Relaxed structures: Mg5Zn3

One point defect at a time was put into Mg5Zn3: He interstitial; H interstitial. The perfect cell has 32 atoms. Its lattice was held, and the atoms relaxed.

A neutral He interstitial in Mg5Zn3 (P63/mcm), 32-atom cell, relaxed in r2SCAN:
{"group": "P-31m", "cell": {"a": 7.979, "c": 11.103}, "sites": [["He", "1a", 0, 0, 0], ["Mg", "2c", "1/3", "2/3", 0], ["Mg", "2d", "1/3", "2/3", 0.5], ["Mg", "4h", "1/3", "2/3", 0.2507], ["Mg", "6k", 0, 0.2451, 0.3742], ["Mg", "6k", 0, 0.2688, 0.8631], ["Zn", "6k", 0, 0.3854, 0.1225], ["Zn", "6k", 0, 0.4001, 0.6189]]}

A neutral He interstitial in Mg5Zn3 (P63/mcm), 32-atom cell, relaxed in PBEsol:
{"group": "P-31m", "cell": {"a": 7.963, "c": 11.072}, "sites": [["He", "1a", 0, 0, 0], ["Mg", "2c", "1/3", "2/3", 0], ["Mg", "2d", "1/3", "2/3", 0.5], ["Mg", "4h", "1/3", "2/3", 0.2507], ["Mg", "6k", 0, 0.2443, 0.3745], ["Mg", "6k", 0, 0.2662, 0.8639], ["Zn", "6k", 0, 0.3872, 0.1227], ["Zn", "6k", 0, 0.4005, 0.6194]]}

A neutral H interstitial in Mg5Zn3 (P63/mcm), 32-atom cell, relaxed in r2SCAN:
{"group": "P-31m", "cell": {"a": 7.979, "c": 11.103}, "sites": [["H", "1a", 0, 0, 0], ["Mg", "2c", "1/3", "2/3", 0], ["Mg", "2d", "1/3", "2/3", 0.5], ["Mg", "4h", "1/3", "2/3", 0.2501], ["Mg", "6k", 0, 0.2409, 0.8789], ["Mg", "6k", 0, 0.2467, 0.3742], ["Zn", "6k", 0, 0.3981, 0.6275], ["Zn", "6k", 0, 0.4017, 0.1274]]}

A neutral H interstitial in Mg5Zn3 (P63/mcm), 32-atom cell, relaxed in PBEsol:
{"group": "P-31m", "cell": {"a": 7.963, "c": 11.072}, "sites": [["H", "1a", 0, 0, 0], ["Mg", "2c", "1/3", "2/3", 0], ["Mg", "2d", "1/3", "2/3", 0.5], ["Mg", "4h", "1/3", "2/3", 0.2501], ["Mg", "6k", 0, 0.2406, 0.8786], ["Mg", "6k", 0, 0.2462, 0.3742], ["Zn", "6k", 0, 0.3984, 0.6273], ["Zn", "6k", 0, 0.4021, 0.1271]]}
